Relaxed surfaces of LiNb2O5 (Cmcm)

Miller indices refer to the conventional cell with roughly a = 3.9 Å, b = 10.0 Å, c = 10.6 Å. A slab's termination, or an adsorbate's site, needn't be the most stable one. Unless it was free, the lattice is the bulk crystal's, which may come from another functional.

A (023) slab with H added as an adsorbate (1 H, 12 Li, 24 Nb and 60 O atoms), relaxed in RPBE with the first 60 atoms held:
97
Lattice="7.8289 0 0 1.9572 18.4921 0 0 0 23.0289" pbc="T T F"
O 3.914 2.404 6.298
O 7.829 2.404 6.298
O 1.957 8.521 6.482
O 5.872 8.521 6.482
O 3.914 5.396 6.643
O 7.829 5.396 6.643
O 1.957 0.196 6.907
O 5.872 0.196 6.907
Li 1.957 6.559 6.928
Li 5.872 6.559 6.928
O 1.957 12.287 6.986
O 5.872 12.287 6.986
Nb 3.914 0.639 7.344
Nb 7.829 0.639 7.344
Nb 1.957 10.032 7.38
Nb 5.872 10.032 7.38
O 3.914 10.555 7.367
O 7.829 10.555 7.367
Nb 3.914 12.817 7.409
Nb 7.829 12.817 7.409
Nb 3.914 3.841 7.515
Nb 7.829 3.841 7.515
O 3.914 14.61 7.851
O 7.829 14.61 7.851
Li 3.914 16.73 7.886
Li 7.829 16.73 7.886
O 1.957 3.85 8.074
O 5.872 3.85 8.074
O 1.957 17.345 8.428
O 5.872 17.345 8.428
O 3.914 1.667 8.8
O 7.829 1.667 8.8
O 1.957 6.613 9.025
O 5.872 6.613 9.025
O 1.957 9.515 9.246
O 5.872 9.515 9.246
O 3.914 12.515 9.374
O 7.829 12.515 9.374
O 3.914 4.41 9.682
O 7.829 4.41 9.682
Li 3.914 10.468 9.867
Li 7.829 10.468 9.867
Nb 1.957 4.718 10.115
Nb 5.872 4.718 10.115
Nb 3.914 14.228 10.233
Nb 7.829 14.228 10.233
O 3.914 16.4 10.21
O 7.829 16.4 10.21
O 1.957 14.656 10.319
O 5.872 14.656 10.319
Nb 1.957 16.828 10.296
Nb 5.872 16.828 10.296
Nb 1.957 7.846 10.414
Nb 5.872 7.846 10.414
Li 3.914 2.096 10.662
Li 7.829 2.096 10.662
O 3.914 8.154 10.846
O 7.829 8.154 10.846
O 3.914 0.049 11.155
O 7.829 0.049 11.155
O 1.953 3.042 11.278
O 5.89 3.039 11.277
O 5.9 5.945 11.508
O 1.965 5.952 11.503
O 3.919 10.909 11.725
O 7.804 10.898 11.727
O 3.914 13.722 12.101
O 7.826 13.714 12.099
O 1.945 8.755 12.425
O 5.864 8.692 12.467
Li 5.871 14.337 12.661
Li 1.957 14.357 12.699
O 1.968 16.437 12.729
O 5.882 16.432 12.652
Nb 3.898 8.732 13.018
Nb 7.827 8.726 13.009
O 7.847 1.922 13.149
O 3.928 2.003 13.124
Nb 1.962 2.489 13.135
Nb 5.901 2.476 13.131
Nb 5.886 18.223 13.095
Nb 3.911 11.931 13.183
Nb 7.822 11.927 13.183
Nb 1.975 18.15 13.367
O 2.018 0.239 13.534
O 5.838 0.243 13.534
Li 6.239 5.887 13.567
Li 2.097 5.977 13.63
O 1.952 12.365 13.605
O 5.87 12.37 13.614
O 3.784 7.205 13.911
O 7.843 7.158 13.868
O 1.954 3.999 14.032
O 5.951 3.982 14.039
O 3.907 10.177 14.229
O 7.826 10.159 14.227
H 1.968 18.013 15.183

A (023) slab with OH added as an adsorbate (1 H, 12 Li, 24 Nb and 61 O atoms), relaxed in RPBE with the first 60 atoms held:
98
Lattice="7.8289 0 0 1.9572 18.4921 0 0 0 23.0289" pbc="T T F"
O 3.914 2.404 6.298
O 7.829 2.404 6.298
O 1.957 8.521 6.482
O 5.872 8.521 6.482
O 3.914 5.396 6.643
O 7.829 5.396 6.643
O 1.957 0.196 6.907
O 5.872 0.196 6.907
Li 1.957 6.559 6.928
Li 5.872 6.559 6.928
O 1.957 12.287 6.986
O 5.872 12.287 6.986
Nb 3.914 0.639 7.344
Nb 7.829 0.639 7.344
Nb 1.957 10.032 7.38
Nb 5.872 10.032 7.38
O 3.914 10.555 7.367
O 7.829 10.555 7.367
Nb 3.914 12.817 7.409
Nb 7.829 12.817 7.409
Nb 3.914 3.841 7.515
Nb 7.829 3.841 7.515
O 3.914 14.61 7.851
O 7.829 14.61 7.851
Li 3.914 16.73 7.886
Li 7.829 16.73 7.886
O 1.957 3.85 8.074
O 5.872 3.85 8.074
O 1.957 17.345 8.428
O 5.872 17.345 8.428
O 3.914 1.667 8.8
O 7.829 1.667 8.8
O 1.957 6.613 9.025
O 5.872 6.613 9.025
O 1.957 9.515 9.246
O 5.872 9.515 9.246
O 3.914 12.515 9.374
O 7.829 12.515 9.374
O 3.914 4.41 9.682
O 7.829 4.41 9.682
Li 3.914 10.468 9.867
Li 7.829 10.468 9.867
Nb 1.957 4.718 10.115
Nb 5.872 4.718 10.115
Nb 3.914 14.228 10.233
Nb 7.829 14.228 10.233
O 3.914 16.4 10.21
O 7.829 16.4 10.21
O 1.957 14.656 10.319
O 5.872 14.656 10.319
Nb 1.957 16.828 10.296
Nb 5.872 16.828 10.296
Nb 1.957 7.846 10.414
Nb 5.872 7.846 10.414
Li 3.914 2.096 10.662
Li 7.829 2.096 10.662
O 3.914 8.154 10.846
O 7.829 8.154 10.846
O 3.914 0.049 11.155
O 7.829 0.049 11.155
O 1.961 3.044 11.273
O 5.885 3.04 11.273
O 5.898 5.944 11.509
O 1.967 5.952 11.504
O 3.915 10.907 11.725
O 7.809 10.897 11.727
O 3.915 13.72 12.1
O 7.825 13.712 12.098
O 1.946 8.748 12.429
O 5.865 8.697 12.464
O 1.97 16.429 12.624
Li 5.87 14.326 12.655
Li 1.96 14.367 12.675
O 5.884 16.429 12.662
Nb 3.901 8.731 13.017
Nb 7.827 8.726 13.012
O 7.852 1.934 13.128
O 3.931 1.997 13.132
Nb 1.965 2.498 13.131
Nb 5.904 2.479 13.126
Nb 5.886 18.223 13.082
Nb 3.91 11.931 13.183
Nb 7.823 11.926 13.182
Nb 1.985 18.151 13.314
O 2.015 0.234 13.489
O 5.848 0.251 13.522
Li 6.223 5.896 13.573
Li 2.106 5.978 13.601
O 1.953 12.365 13.606
O 5.87 12.37 13.616
O 3.798 7.2 13.909
O 7.83 7.159 13.874
O 1.958 4.009 14.027
O 5.951 3.982 14.04
O 3.908 10.174 14.229
O 7.827 10.161 14.228
O 2.019 17.898 15.267
H 9.029 17.878 15.785

A (023) slab with H added as an adsorbate (1 H, 12 Li, 24 Nb and 60 O atoms), relaxed in RPBE with the first 50 atoms held:
97
Lattice="7.8289 0 0 1.9572 18.4921 0 0 0 23.0289" pbc="T T F"
O 3.914 2.404 6.298
O 7.829 2.404 6.298
O 1.957 8.521 6.482
O 5.872 8.521 6.482
O 3.914 5.396 6.643
O 7.829 5.396 6.643
O 1.957 0.196 6.907
O 5.872 0.196 6.907
Li 1.957 6.559 6.928
Li 5.872 6.559 6.928
O 1.957 12.287 6.986
O 5.872 12.287 6.986
Nb 3.914 0.639 7.344
Nb 7.829 0.639 7.344
Nb 1.957 10.032 7.38
Nb 5.872 10.032 7.38
O 3.914 10.555 7.367
O 7.829 10.555 7.367
Nb 3.914 12.817 7.409
Nb 7.829 12.817 7.409
Nb 3.914 3.841 7.515
Nb 7.829 3.841 7.515
O 3.914 14.61 7.851
O 7.829 14.61 7.851
Li 3.914 16.73 7.886
Li 7.829 16.73 7.886
O 1.957 3.85 8.074
O 5.872 3.85 8.074
O 1.957 17.345 8.428
O 5.872 17.345 8.428
O 3.914 1.667 8.8
O 7.829 1.667 8.8
O 1.957 6.613 9.025
O 5.872 6.613 9.025
O 1.957 9.515 9.246
O 5.872 9.515 9.246
O 3.914 12.515 9.374
O 7.829 12.515 9.374
O 3.914 4.41 9.682
O 7.829 4.41 9.682
Li 3.914 10.468 9.867
Li 7.829 10.468 9.867
Nb 1.957 4.718 10.115
Nb 5.872 4.718 10.115
Nb 3.914 14.228 10.233
Nb 7.829 14.228 10.233
O 3.914 16.4 10.21
O 7.829 16.4 10.21
Nb 1.957 16.828 10.296
Nb 5.872 16.828 10.296
O 5.866 14.56 10.166
O 1.956 14.624 10.302
Nb 1.965 7.844 10.417
Nb 5.877 7.844 10.416
Li 3.634 2.057 10.617
Li 7.824 1.999 10.671
O 3.923 8.137 10.847
O 7.838 8.141 10.848
O 3.313 0.156 10.926
O 7.769 0.008 11.042
O 5.915 3.051 11.244
O 1.909 3.046 11.257
O 1.942 5.942 11.511
O 5.853 5.946 11.508
O 3.923 10.879 11.723
O 7.842 10.89 11.721
O 3.919 13.69 12.082
O 7.822 13.712 12.094
O 5.891 8.722 12.44
O 1.975 8.701 12.452
O 5.743 16.263 12.553
O 2.015 16.409 12.622
Li 1.967 14.307 12.659
Li 5.846 14.307 12.683
Nb 5.945 18.114 12.687
O 3.908 1.963 12.983
Nb 3.935 8.708 13.021
Nb 7.845 8.706 13.015
O 7.811 1.845 13.088
Nb 1.953 2.415 13.094
Nb 5.852 2.447 13.062
O 5.814 0.159 13.193
Nb 3.918 11.905 13.178
Nb 7.831 11.913 13.176
Nb 2.035 18.132 13.239
O 1.974 0.166 13.403
Li 1.611 5.837 13.593
Li 5.61 5.884 13.606
O 5.872 12.341 13.601
O 1.96 12.354 13.597
O 4.015 7.17 13.905
O 7.882 7.152 13.886
O 1.903 3.899 14.037
O 5.84 3.932 14.01
O 7.841 10.149 14.223
O 3.921 10.152 14.23
H 9.573 18.013 15.024

A (023) slab (12 Li, 24 Nb and 60 O atoms), relaxed in RPBE with the first 50 atoms held:
96
Lattice="7.8289 0 0 1.9572 18.4921 0 0 0 23.0289" pbc="T T F"
O 3.914 2.404 6.298
O 7.829 2.404 6.298
O 1.957 8.521 6.482
O 5.872 8.521 6.482
O 3.914 5.396 6.643
O 7.829 5.396 6.643
O 1.957 0.196 6.907
O 5.872 0.196 6.907
Li 1.957 6.559 6.928
Li 5.872 6.559 6.928
O 1.957 12.287 6.986
O 5.872 12.287 6.986
Nb 3.914 0.639 7.344
Nb 7.829 0.639 7.344
Nb 1.957 10.032 7.38
Nb 5.872 10.032 7.38
O 3.914 10.555 7.367
O 7.829 10.555 7.367
Nb 3.914 12.817 7.409
Nb 7.829 12.817 7.409
Nb 3.914 3.841 7.515
Nb 7.829 3.841 7.515
O 3.914 14.61 7.851
O 7.829 14.61 7.851
Li 3.914 16.73 7.886
Li 7.829 16.73 7.886
O 1.957 3.85 8.074
O 5.872 3.85 8.074
O 1.957 17.345 8.428
O 5.872 17.345 8.428
O 3.914 1.667 8.8
O 7.829 1.667 8.8
O 1.957 6.613 9.025
O 5.872 6.613 9.025
O 1.957 9.515 9.246
O 5.872 9.515 9.246
O 3.914 12.515 9.374
O 7.829 12.515 9.374
O 3.914 4.41 9.682
O 7.829 4.41 9.682
Li 3.914 10.468 9.867
Li 7.829 10.468 9.867
Nb 1.957 4.718 10.115
Nb 5.872 4.718 10.115
Nb 3.914 14.228 10.233
Nb 7.829 14.228 10.233
O 3.914 16.4 10.21
O 7.829 16.4 10.21
Nb 1.957 16.828 10.296
Nb 5.872 16.828 10.296
O 5.867 14.566 10.193
O 1.957 14.665 10.301
Nb 1.962 7.846 10.415
Nb 5.875 7.842 10.418
Li 3.541 2.008 10.607
Li 7.836 2.158 10.632
O 3.923 8.149 10.844
O 7.833 8.139 10.854
O 3.225 0.129 10.967
O 7.793 0.073 11.098
O 1.891 3.054 11.269
O 5.959 3.073 11.262
O 5.829 5.948 11.509
O 1.963 5.95 11.505
O 3.945 10.879 11.729
O 7.815 10.9 11.722
O 3.908 13.693 12.086
O 7.83 13.719 12.098
O 1.975 8.758 12.417
O 5.883 8.674 12.482
Li 1.963 14.323 12.641
O 5.757 16.293 12.583
O 2.001 16.433 12.61
Li 5.846 14.319 12.67
Nb 5.97 18.14 12.691
O 3.922 1.973 12.944
Nb 3.919 8.714 13.01
Nb 7.854 8.717 13.025
Nb 2.066 18.235 13.025
Nb 1.976 2.454 13.127
Nb 5.852 2.488 13.083
O 5.844 0.192 13.245
O 7.815 1.939 13.2
Nb 3.918 11.911 13.18
Nb 7.827 11.922 13.179
O 1.966 0.252 13.534
Li 1.841 5.94 13.638
Li 5.456 5.862 13.553
O 1.96 12.36 13.601
O 5.868 12.357 13.612
O 3.884 7.143 13.867
O 7.993 7.197 13.922
O 5.761 3.97 14.033
O 2.005 3.94 14.07
O 3.913 10.145 14.23
O 7.845 10.169 14.229

A (023) slab with OH added as an adsorbate (1 H, 12 Li, 24 Nb and 61 O atoms), relaxed in RPBE with the first 50 atoms held:
98
Lattice="7.8289 0 0 1.9572 18.4921 0 0 0 23.0289" pbc="T T F"
O 3.914 2.404 6.298
O 7.829 2.404 6.298
O 1.957 8.521 6.482
O 5.872 8.521 6.482
O 3.914 5.396 6.643
O 7.829 5.396 6.643
O 1.957 0.196 6.907
O 5.872 0.196 6.907
Li 1.957 6.559 6.928
Li 5.872 6.559 6.928
O 1.957 12.287 6.986
O 5.872 12.287 6.986
Nb 3.914 0.639 7.344
Nb 7.829 0.639 7.344
Nb 1.957 10.032 7.38
Nb 5.872 10.032 7.38
O 3.914 10.555 7.367
O 7.829 10.555 7.367
Nb 3.914 12.817 7.409
Nb 7.829 12.817 7.409
Nb 3.914 3.841 7.515
Nb 7.829 3.841 7.515
O 3.914 14.61 7.851
O 7.829 14.61 7.851
Li 3.914 16.73 7.886
Li 7.829 16.73 7.886
O 1.957 3.85 8.074
O 5.872 3.85 8.074
O 1.957 17.345 8.428
O 5.872 17.345 8.428
O 3.914 1.667 8.8
O 7.829 1.667 8.8
O 1.957 6.613 9.025
O 5.872 6.613 9.025
O 1.957 9.515 9.246
O 5.872 9.515 9.246
O 3.914 12.515 9.374
O 7.829 12.515 9.374
O 3.914 4.41 9.682
O 7.829 4.41 9.682
Li 3.914 10.468 9.867
Li 7.829 10.468 9.867
Nb 1.957 4.718 10.115
Nb 5.872 4.718 10.115
Nb 3.914 14.228 10.233
Nb 7.829 14.228 10.233
O 3.914 16.4 10.21
O 7.829 16.4 10.21
Nb 1.957 16.828 10.296
Nb 5.872 16.828 10.296
O 5.866 14.552 10.18
O 1.955 14.644 10.283
Nb 1.95 7.844 10.417
Nb 5.863 7.845 10.416
Li 3.646 2.072 10.614
Li 7.843 2.001 10.671
O 3.903 8.143 10.846
O 3.328 0.164 10.911
O 7.819 8.139 10.851
O 7.786 0.006 11.113
O 5.933 3.05 11.24
O 1.915 3.05 11.258
O 1.987 5.941 11.512
O 5.874 5.947 11.508
O 3.885 10.876 11.725
O 7.814 10.895 11.72
O 3.902 13.689 12.082
O 7.822 13.716 12.094
O 5.848 8.73 12.437
O 1.936 8.695 12.459
O 5.75 16.269 12.571
O 2.023 16.392 12.564
Li 1.963 14.32 12.658
Li 5.836 14.304 12.668
Nb 5.956 18.119 12.667
O 3.934 1.96 12.965
Nb 3.896 8.705 13.016
Nb 7.803 8.712 13.02
O 7.835 1.86 13.106
Nb 1.982 2.418 13.093
Nb 5.88 2.453 13.058
O 5.828 0.162 13.205
Nb 3.895 11.905 13.179
Nb 7.814 11.917 13.176
Nb 2.049 18.119 13.228
O 1.996 0.163 13.362
Li 2.325 5.83 13.577
Li 6.107 5.899 13.604
O 5.855 12.346 13.599
O 1.945 12.356 13.606
O 3.874 7.147 13.885
O 7.708 7.178 13.909
O 2.022 3.898 14.046
O 5.895 3.937 14.008
O 3.896 10.143 14.229
O 7.814 10.16 14.225
O 9.66 17.878 15.139
H 8.848 17.846 15.663

A (023) slab (12 Li, 24 Nb and 60 O atoms), relaxed in RPBE with the first 50 atoms held:
96
Lattice="7.8289 0 0 1.9572 18.4921 0 0 0 23.0289" pbc="T T F"
O 3.914 2.404 6.298
O 7.829 2.404 6.298
O 1.957 8.521 6.482
O 5.872 8.521 6.482
O 3.914 5.396 6.643
O 7.829 5.396 6.643
O 1.957 0.196 6.907
O 5.872 0.196 6.907
Li 1.957 6.559 6.928
Li 5.872 6.559 6.928
O 1.957 12.287 6.986
O 5.872 12.287 6.986
Nb 3.914 0.639 7.344
Nb 7.829 0.639 7.344
Nb 1.957 10.032 7.38
Nb 5.872 10.032 7.38
O 3.914 10.555 7.367
O 7.829 10.555 7.367
Nb 3.914 12.817 7.409
Nb 7.829 12.817 7.409
Nb 3.914 3.841 7.515
Nb 7.829 3.841 7.515
O 3.914 14.61 7.851
O 7.829 14.61 7.851
Li 3.914 16.73 7.886
Li 7.829 16.73 7.886
O 1.957 3.85 8.074
O 5.872 3.85 8.074
O 1.957 17.345 8.428
O 5.872 17.345 8.428
O 3.914 1.667 8.8
O 7.829 1.667 8.8
O 1.957 6.613 9.025
O 5.872 6.613 9.025
O 1.957 9.515 9.246
O 5.872 9.515 9.246
O 3.914 12.515 9.374
O 7.829 12.515 9.374
O 3.914 4.41 9.682
O 7.829 4.41 9.682
Li 3.914 10.468 9.867
Li 7.829 10.468 9.867
Nb 1.957 4.718 10.115
Nb 5.872 4.718 10.115
Nb 3.914 14.228 10.233
Nb 7.829 14.228 10.233
O 3.914 16.4 10.21
O 7.829 16.4 10.21
Nb 1.957 16.828 10.296
Nb 5.872 16.828 10.296
O 5.866 14.565 10.198
O 1.956 14.665 10.294
Nb 1.95 7.842 10.419
Nb 5.864 7.845 10.415
Li 3.578 2.013 10.613
Li 7.856 2.153 10.633
O 3.902 8.15 10.844
O 7.821 8.137 10.855
O 3.238 0.128 10.973
O 7.81 0.072 11.1
O 1.909 3.053 11.27
O 5.972 3.07 11.257
O 2.003 5.94 11.513
O 5.857 5.955 11.502
O 3.872 10.877 11.728
O 7.829 10.905 11.719
O 3.899 13.692 12.086
O 7.827 13.723 12.099
O 5.847 8.761 12.42
O 1.941 8.672 12.479
Li 1.96 14.329 12.646
O 5.769 16.292 12.586
O 2.023 16.43 12.609
Li 5.84 14.318 12.666
Nb 5.999 18.137 12.693
O 3.964 1.968 12.94
Nb 3.904 8.713 13.01
Nb 7.797 8.716 13.027
Nb 2.091 18.232 13.025
Nb 2.017 2.433 13.122
Nb 5.891 2.497 13.082
O 5.873 0.183 13.244
O 7.847 1.937 13.195
Nb 3.894 11.91 13.179
Nb 7.816 11.923 13.177
O 1.996 0.255 13.541
Li 2.424 5.803 13.559
Li 5.97 5.976 13.634
O 1.946 12.365 13.615
O 5.854 12.35 13.596
O 3.946 7.137 13.863
O 7.649 7.204 13.932
O 5.839 3.987 14.017
O 2.106 3.908 14.082
O 3.897 10.143 14.23
O 7.815 10.171 14.226

A (110) slab (6 Li, 12 Nb and 30 O atoms), relaxed in RPBE:
48
Lattice="5.4113 0 0 0 10.6251 0 0 0 24.376" pbc="T T F"
O 1.219 5.755 7.505
O 1.219 10.183 7.505
O 2.078 2.656 7.743
Li 2.316 7.969 8.088
Nb 2.613 0.801 8.177
Nb 2.613 4.512 8.177
O 3.622 6.524 8.318
O 3.622 9.413 8.318
O 4.467 1.15 8.496
O 4.467 4.163 8.496
Li 0.201 2.656 8.788
Nb 5.296 6.052 8.927
Nb 5.296 9.885 8.927
O 0.522 7.969 9.192
O 1.683 0.818 9.833
O 1.683 4.494 9.833
O 5.065 5.757 10.938
O 5.065 10.18 10.938
Li 0.962 7.969 11.399
O 0.591 2.656 11.719
Nb 1.277 0.818 11.805
Nb 1.277 4.495 11.805
O 2.199 6.499 11.896
O 2.199 9.438 11.896
O 2.96 1.187 12.48
O 2.96 4.126 12.48
Nb 3.882 6.13 12.571
Nb 3.882 9.807 12.571
O 4.568 7.969 12.657
Li 4.197 2.656 12.977
O 0.094 0.445 13.438
O 0.094 4.868 13.438
O 3.477 6.131 14.543
O 3.477 9.807 14.543
O 4.637 2.656 15.184
Nb 5.274 0.74 15.449
Nb 5.274 4.573 15.449
Li 4.959 7.969 15.588
O 0.692 6.462 15.88
O 0.692 9.475 15.88
O 1.538 1.212 16.058
O 1.538 4.101 16.058
Nb 2.546 6.113 16.199
Nb 2.546 9.824 16.199
Li 2.844 2.656 16.288
O 3.081 7.969 16.633
O 3.94 0.442 16.871
O 3.94 4.87 16.871

A (110) slab with H added as an adsorbate (1 H, 12 Li, 24 Nb and 60 O atoms), relaxed in RPBE with the first 48 atoms held:
97
Lattice="-10.8226 0 0 -5.4113 -10.6251 0 0 0 24.376" pbc="T T F"
O -9.603 -4.87 6.255
O -4.192 -4.87 6.255
O -9.603 -0.442 6.255
O -4.192 -0.442 6.255
O -14.155 -7.969 6.493
O -8.744 -7.969 6.493
Li -8.507 -2.656 6.838
Li -3.096 -2.656 6.838
Nb -13.621 -9.824 6.927
Nb -8.209 -9.824 6.927
Nb -13.621 -6.113 6.927
Nb -8.209 -6.113 6.927
O -12.612 -4.101 7.068
O -7.201 -4.101 7.068
O -7.201 -1.212 7.068
O -1.79 -1.212 7.068
O -11.766 -9.475 7.246
O -6.355 -9.475 7.246
O -11.766 -6.462 7.246
O -6.355 -6.462 7.246
Li -10.622 -7.969 7.538
Li -5.211 -7.969 7.538
Nb -10.938 -4.573 7.677
Nb -5.526 -4.573 7.677
Nb -10.938 -0.74 7.677
Nb -5.526 -0.74 7.677
O -10.3 -2.656 7.942
O -4.889 -2.656 7.942
O -14.551 -9.807 8.583
O -9.14 -9.807 8.583
O -9.14 -6.131 8.583
O -3.729 -6.131 8.583
O -11.169 -4.868 9.688
O -5.758 -4.868 9.688
O -5.758 -0.445 9.688
O -0.346 -0.445 9.688
Li -9.86 -2.656 10.149
Li -4.449 -2.656 10.149
O -10.231 -7.969 10.469
O -4.82 -7.969 10.469
Nb -14.957 -9.807 10.555
Nb -9.546 -9.807 10.555
Nb -9.546 -6.13 10.555
Nb -4.134 -6.13 10.555
O -8.624 -4.126 10.646
O -3.212 -4.126 10.646
O -8.624 -1.187 10.646
O -3.212 -1.187 10.646
O -13.282 -9.437 11.235
O -7.857 -9.439 11.216
O -13.273 -6.5 11.221
O -7.861 -6.505 11.212
Nb -12.354 -4.49 11.325
Nb -6.945 -4.508 11.318
Nb -1.531 -0.821 11.318
O -11.664 -2.656 11.408
O -6.261 -2.654 11.447
Nb -6.951 -0.826 11.384
Li -12.042 -7.975 11.734
Li -6.626 -7.969 11.719
O -10.711 -10.181 12.154
O -5.324 -10.187 12.182
O -10.732 -5.753 12.195
O -5.32 -5.78 12.183
O -12.801 -4.478 13.28
O -7.365 -4.541 13.281
O -1.963 -0.825 13.283
O -7.23 -0.747 13.341
O -11.573 -7.979 13.863
O -6.212 -7.987 13.911
Nb -11.006 -9.929 14.177
Nb -5.552 -9.865 14.184
Nb -10.954 -6.087 14.19
Nb -5.545 -6.061 14.199
Li -5.917 -2.628 14.201
Li -11.282 -2.682 14.377
O -10.138 -4.197 14.603
O -4.727 -4.17 14.567
O -10.139 -1.17 14.585
O -4.724 -1.178 14.6
O -9.295 -9.474 14.818
O -14.731 -9.403 14.794
O -9.299 -6.56 14.848
O -3.887 -6.54 14.828
Nb -8.284 -4.55 14.935
Nb -2.883 -4.505 14.937
Nb -2.883 -0.788 14.935
Li -13.354 -8.037 15.105
Li -8.016 -8.031 15.065
Nb -8.371 -0.85 15.136
O -7.769 -2.698 15.346
O -2.348 -2.664 15.38
O -6.876 -10.201 15.605
O -12.274 -10.081 15.556
O -12.292 -5.776 15.575
O -6.877 -5.768 15.615
H -8.604 -0.707 16.918

A (110) slab with OH added as an adsorbate (1 H, 12 Li, 24 Nb and 61 O atoms), relaxed in RPBE with the first 48 atoms held:
98
Lattice="-10.8226 0 0 -5.4113 -10.6251 0 0 0 24.376" pbc="T T F"
O -9.603 -4.87 6.255
O -4.192 -4.87 6.255
O -9.603 -0.442 6.255
O -4.192 -0.442 6.255
O -14.155 -7.969 6.493
O -8.744 -7.969 6.493
Li -8.507 -2.656 6.838
Li -3.096 -2.656 6.838
Nb -13.621 -9.824 6.927
Nb -8.209 -9.824 6.927
Nb -13.621 -6.113 6.927
Nb -8.209 -6.113 6.927
O -12.612 -4.101 7.068
O -7.201 -4.101 7.068
O -7.201 -1.212 7.068
O -1.79 -1.212 7.068
O -11.766 -9.475 7.246
O -6.355 -9.475 7.246
O -11.766 -6.462 7.246
O -6.355 -6.462 7.246
Li -10.622 -7.969 7.538
Li -5.211 -7.969 7.538
Nb -10.938 -4.573 7.677
Nb -5.526 -4.573 7.677
Nb -10.938 -0.74 7.677
Nb -5.526 -0.74 7.677
O -10.3 -2.656 7.942
O -4.889 -2.656 7.942
O -14.551 -9.807 8.583
O -9.14 -9.807 8.583
O -9.14 -6.131 8.583
O -3.729 -6.131 8.583
O -11.169 -4.868 9.688
O -5.758 -4.868 9.688
O -5.758 -0.445 9.688
O -0.346 -0.445 9.688
Li -9.86 -2.656 10.149
Li -4.449 -2.656 10.149
O -10.231 -7.969 10.469
O -4.82 -7.969 10.469
Nb -14.957 -9.807 10.555
Nb -9.546 -9.807 10.555
Nb -9.546 -6.13 10.555
Nb -4.134 -6.13 10.555
O -8.624 -4.126 10.646
O -3.212 -4.126 10.646
O -8.624 -1.187 10.646
O -3.212 -1.187 10.646
O -13.283 -9.438 11.244
O -7.86 -9.44 11.221
O -13.273 -6.501 11.223
O -7.86 -6.507 11.209
Nb -12.353 -4.491 11.321
Nb -6.943 -4.506 11.313
Nb -1.531 -0.823 11.316
O -11.661 -2.658 11.404
Nb -6.96 -0.818 11.4
O -6.271 -2.649 11.468
Li -12.037 -7.971 11.732
Li -6.623 -7.974 11.72
O -10.72 -10.188 12.163
O -5.329 -10.174 12.175
O -10.728 -5.752 12.192
O -5.317 -5.774 12.181
O -7.366 -4.56 13.279
O -12.784 -4.48 13.281
O -1.957 -0.841 13.275
O -7.272 -0.747 13.387
O -11.562 -7.971 13.872
O -6.192 -7.982 13.913
Nb -10.982 -9.917 14.18
Nb -5.509 -9.867 14.178
Nb -10.953 -6.068 14.191
Nb -5.539 -6.058 14.195
Li -5.903 -2.617 14.204
Li -11.252 -2.655 14.338
O -10.076 -1.156 14.511
O -10.128 -4.183 14.6
O -4.721 -4.161 14.566
O -4.711 -1.164 14.612
O -9.268 -9.458 14.797
O -14.697 -9.378 14.794
O -9.291 -6.542 14.849
O -3.878 -6.528 14.821
Nb -8.274 -4.553 14.926
Nb -2.877 -4.496 14.934
Nb -2.861 -0.785 14.93
Li -13.34 -7.989 15.044
Li -7.997 -8.006 15.033
Nb -8.329 -0.841 15.186
O -7.735 -2.705 15.344
O -2.333 -2.658 15.377
O -6.835 -10.214 15.594
O -12.237 -10.076 15.586
O -12.289 -5.772 15.579
O -6.869 -5.766 15.618
O -8.709 -0.702 17.094
H -8.311 -0.019 17.653

A (023) slab with F added as an adsorbate (1 F, 12 Li, 24 Nb and 60 O atoms), relaxed in r2SCAN with the first 54 atoms held:
97
Lattice="7.7603 0 0 1.9401 18.1479 0 0 0 22.9032" pbc="T T F"
O 3.88 2.338 6.291
O 7.76 2.338 6.291
O 1.94 8.324 6.484
O 5.82 8.324 6.484
O 3.88 5.31 6.695
O 7.76 5.31 6.695
O 1.94 0.182 6.937
O 5.82 0.182 6.937
Li 1.94 6.408 6.935
Li 5.82 6.408 6.935
O 1.94 12.036 6.933
O 5.82 12.036 6.933
Nb 3.88 0.612 7.345
Nb 7.76 0.612 7.345
Nb 1.94 9.84 7.346
Nb 5.82 9.84 7.346
O 3.88 10.348 7.314
O 7.76 10.348 7.314
Nb 3.88 12.55 7.362
Nb 7.76 12.55 7.362
Nb 3.88 3.746 7.525
Nb 7.76 3.746 7.525
O 3.88 14.324 7.908
O 7.76 14.324 7.908
Li 3.88 16.423 7.933
Li 7.76 16.423 7.933
O 1.94 3.75 8.068
O 5.82 3.75 8.068
O 1.94 17.012 8.41
O 5.82 17.012 8.41
O 3.88 1.672 8.77
O 7.76 1.672 8.77
O 1.94 6.469 8.97
O 5.82 6.469 8.97
O 1.94 9.367 9.204
O 5.82 9.367 9.204
O 3.88 12.221 9.318
O 7.76 12.221 9.318
O 3.88 4.319 9.649
O 7.76 4.319 9.649
Li 3.88 10.249 9.8
Li 7.76 10.249 9.8
Nb 1.94 4.625 10.058
Nb 5.82 4.625 10.058
Nb 3.88 13.943 10.113
Nb 7.76 13.943 10.113
O 1.94 14.38 10.245
O 5.82 14.38 10.245
O 3.88 16.1 10.159
O 7.76 16.1 10.159
Nb 1.94 7.707 10.345
Nb 5.82 7.707 10.345
Nb 1.94 16.536 10.29
Nb 5.82 16.536 10.29
Li 3.888 2.014 10.606
Li 7.479 2.049 10.561
O 3.881 8.005 10.752
O 7.761 8.001 10.751
O 7.104 0.198 10.876
O 3.855 0.073 11.066
O 1.994 2.966 11.16
O 5.759 2.974 11.18
O 1.927 5.861 11.432
O 5.816 5.859 11.435
O 3.883 10.644 11.631
O 7.759 10.637 11.632
O 7.744 13.434 11.977
O 3.886 13.454 11.987
O 1.944 8.579 12.326
O 5.823 8.568 12.333
Li 5.827 14.035 12.499
Li 1.903 14.055 12.489
O 1.773 15.995 12.471
O 5.856 16.115 12.46
Nb 1.991 17.835 12.606
O 7.751 1.953 12.899
Nb 3.882 8.573 12.879
Nb 7.763 8.569 12.883
Nb 1.918 2.443 12.982
Nb 5.809 2.405 13.015
O 1.889 0.196 13.102
O 3.853 1.856 13.062
Nb 3.876 11.708 13.052
Nb 7.756 11.7 13.053
Nb 5.868 17.832 13.123
O 5.817 0.203 13.303
O 1.934 12.122 13.444
Li 5.675 5.83 13.475
Li 1.846 5.872 13.48
O 5.816 12.127 13.455
O 3.896 7.005 13.701
O 7.801 7.011 13.713
O 1.908 3.944 13.871
O 5.796 3.897 13.915
O 3.88 9.982 14.108
O 7.757 9.979 14.112
F 5.645 17.577 14.984
